Relaxed surfaces of InGaS3 (Cc)

Miller indices refer to the conventional cell with roughly a = 11.6 Å, b = 6.7 Å, c = 7.3 Å, beta = 121.2°. A slab's termination, or an adsorbate's site, needn't be the most stable one. Unless it was free, the lattice is the bulk crystal's, which may come from another functional.

A (201) slab (8 Ga, 8 In and 24 S atoms), relaxed in r2SCAN+rVV10 with the first 15 atoms held:
40
Lattice="6.6646 0 0 -3.3323 11.3407 0 0 0 27.5746" pbc="T T F"
S 0.637 3.242 11.715
S -0.466 9.934 11.903
Ga 2.862 2.747 12.095
S 3.902 4.798 12.517
In -2.624 9.287 12.704
S 2.695 11.331 13.292
S 0.466 6.682 13.48
Ga 0.47 10.836 13.673
S 2.763 1.546 14.094
In 2.624 6.036 14.282
S 3.969 8.079 14.87
S -0.466 3.43 15.058
Ga -0.47 7.584 15.25
S 0.569 9.635 15.672
In 4.04 2.784 15.859
S 3.812 8.246 7.332
S 0.852 10.24 8.217
In -0.828 8.662 8.448
S 2.826 5.122 8.764
Ga 2.788 9.43 8.937
S -2.598 11.2 9.462
In 0.825 4.888 9.975
S -0.72 6.732 10.17
S 3.837 1.886 10.325
Ga 3.772 6.101 10.534
In 5.994 1.072 11.005
S 2.674 8.063 10.983
S 2.693 4.822 16.438
Ga 0.5 4.192 16.883
S -3.006 11.039 17.066
S -0.578 6.345 17.206
In -0.579 11.022 17.422
S 3.938 1.701 18.07
In 0.714 7.862 18.593
Ga 6.198 1.258 18.654
S 0.498 3.241 18.887
S 3.03 7.579 18.879
Ga 3.658 9.704 19.084
S -0.646 9.655 19.537
S 2.786 11.227 20.422

A (010) slab (8 Ga, 8 In and 24 S atoms), relaxed in r2SCAN+rVV10 with the first 20 atoms held:
40
Lattice="7.2287 0 0 -1.279 9.8998 0 0 0 28.8079" pbc="T T F"
S 4.366 1.674 11.537
Ga -0.567 9.587 11.542
S 1.387 8.313 11.641
S -0.538 4.764 11.709
In 4.658 6.185 11.78
In 5.298 1.235 13.696
S 2.027 3.363 13.835
S -1.178 9.713 13.767
Ga 0.073 4.637 13.934
S 3.727 6.624 13.938
Ga 3.687 4.637 14.874
S 0.113 6.624 14.87
S 5.641 3.363 14.973
S 2.437 9.713 15.041
In 1.683 1.235 15.112
In 1.044 6.185 17.028
S 3.076 4.764 17.099
S 5.001 8.313 17.167
S 0.752 1.674 17.27
Ga 3.048 9.587 17.266
S 2.885 3.066 7.01
S 0.534 6.077 8.038
Ga 2.237 4.744 8.172
S 2.629 9.535 8.373
In 2.42 1.449 8.767
S 0.667 1.6 10.389
S 3.025 4.858 10.354
In 0.959 6.271 10.419
S 5.073 8.264 10.508
Ga 3.1 9.55 10.533
S 1.459 8.264 18.299
Ga -0.514 9.55 18.275
S 4.281 1.6 18.418
In 4.573 6.271 18.388
S -0.59 4.858 18.453
In 6.035 1.449 20.041
S -0.986 9.535 20.435
Ga 5.851 4.744 20.636
S 4.149 6.077 20.77
S 6.5 3.066 21.798

A (20-1) slab (12 Ga, 12 In and 36 S atoms), relaxed in r2SCAN+rVV10 with the first 30 atoms held:
60
Lattice="7.3281 0 0 1.2669 11.8713 0 0 0 30.787" pbc="T T F"
Ga 6.971 0.345 11.656
Ga 3.94 6.281 11.656
S 6.399 2.552 12.037
S 3.369 8.488 12.037
In 1.243 3.581 12.652
In 5.541 9.517 12.652
S 3.062 2.086 13.072
S 7.359 8.022 13.072
S 4.516 5.408 13.746
S 1.486 11.344 13.746
Ga 2.168 0.579 14.397
Ga 6.466 6.515 14.397
S 0.59 4.758 14.778
S 4.887 10.694 14.778
In 2.697 5.914 15.393
In 6.995 11.849 15.393
S 5.583 2.328 15.814
S 2.553 8.263 15.814
S 1.799 1.558 16.487
S 6.096 7.493 16.487
Ga 3.839 2.488 17.138
Ga 8.136 8.423 17.138
S 3.267 4.694 17.519
S 7.565 10.63 17.519
In 5.439 5.723 18.135
In 2.409 11.659 18.135
S 7.258 4.229 18.555
S 4.227 10.164 18.555
S 4.415 1.615 19.228
S 1.384 7.55 19.228
S 2.699 6.649 8.039
S 4.773 9.892 7.991
S 7.696 4.18 8.093
S 6.702 0.493 8.504
S 3.774 2.663 8.65
Ga 2.588 4.484 8.851
In 7.654 6.552 9.06
Ga 6.491 10.663 9.153
In 3.148 8.848 9.465
In 5.931 3.212 9.625
S 7.956 8.925 9.608
S 0.926 0.089 9.839
S 5.501 5.759 10.153
S 1.958 5.316 11.015
S 6.04 11.501 11.232
Ga 6.338 2.711 19.916
Ga 3.314 8.672 19.91
S 0.533 0.989 20.203
S 4.882 6.97 20.22
In 2.663 2.047 21.032
In 6.995 8.13 21.02
S 2.448 4.458 21.255
S 6.802 10.45 21.551
Ga 7.71 4.822 21.908
S 5.978 3.513 21.991
S 3.004 9.344 22.04
Ga 4.717 10.769 22.095
S 7.738 6.779 22.938
S 3.171 0.85 23.053
In 3.502 6.452 23.125

A (31-1) slab (8 Ga, 8 In and 24 S atoms), relaxed in r2SCAN+rVV10 with the first 15 atoms held:
40
Lattice="7.3281 0 0 1.1656 9.7628 0 0 0 27.5838" pbc="T T F"
Ga 3.092 8.106 12.446
S 5.042 9.388 12.528
In 7.149 1.751 12.649
S 7.005 5.864 12.636
S 1.993 2.948 12.718
Ga 1.422 4.988 13.642
S 3.461 6.123 13.625
In 6.861 8.044 13.608
S 1.64 9.346 13.747
S 5.331 2.752 13.836
Ga 6.224 3.255 15.779
S 0.846 4.537 15.862
S 2.809 1.013 15.969
In 4.119 6.662 15.983
S 6.291 7.86 16.051
S 4.59 2.028 7.728
S 0.555 4.141 8.752
S 3.253 1.166 9.063
Ga 6.068 2.938 9.224
S 6.497 7.798 9.203
In 4.708 6.505 10.009
In 2.274 3.29 10.234
S 6.704 1.013 10.337
S 2.566 7.549 10.374
Ga 5.868 9.598 10.351
S 4.611 4.161 10.585
Ga 4.673 0.288 16.89
S 6.642 1.388 17.002
In 2.629 3.146 17.03
S 4.77 4.499 17.026
S 2.383 7.349 17.562
S 5.319 9.68 19.159
S 2.103 3.394 19.371
Ga 3.417 8.37 19.425
Ga 2.067 5.66 19.493
In 6.65 2.692 19.711
S 7.198 6.036 19.843
In 7.333 8.38 19.766
S 0.677 0.074 20.219
S 3.694 6.576 20.703

A (10-1) slab (6 Ga, 6 In and 18 S atoms), relaxed in r2SCAN+rVV10 with the first 10 atoms held:
30
Lattice="6.6646 0 0 0 9.9821 0 0 0 23.8732" pbc="T T F"
S 6.095 4.002 10.755
S 3.902 8.993 10.755
In 0.708 1.935 11.368
In 2.624 6.926 11.368
S 2.866 2.49 12.235
S 0.466 7.481 12.235
Ga 3.802 0.524 12.529
Ga 6.195 5.515 12.529
S 6.027 0.728 13.119
S 3.969 5.72 13.119
S 0.474 3.574 7.134
S 2.859 8.565 7.134
In 5.885 1.874 8.209
In 4.112 6.865 8.209
S 3.537 1.995 8.359
S 6.459 6.986 8.359
Ga 0.551 4.962 8.884
Ga 2.782 9.953 8.884
S 0.526 0.231 9.553
S 2.806 5.222 9.553
S 0.542 4.442 14.289
S 2.79 9.433 14.289
In 6.042 2.257 15.115
In 3.955 7.248 15.115
Ga 2.597 1.23 15.714
Ga 0.735 6.221 15.714
S 3.916 2.911 16.009
S 6.081 7.902 16.009
S 0.759 1.317 16.858
S 2.573 6.308 16.858
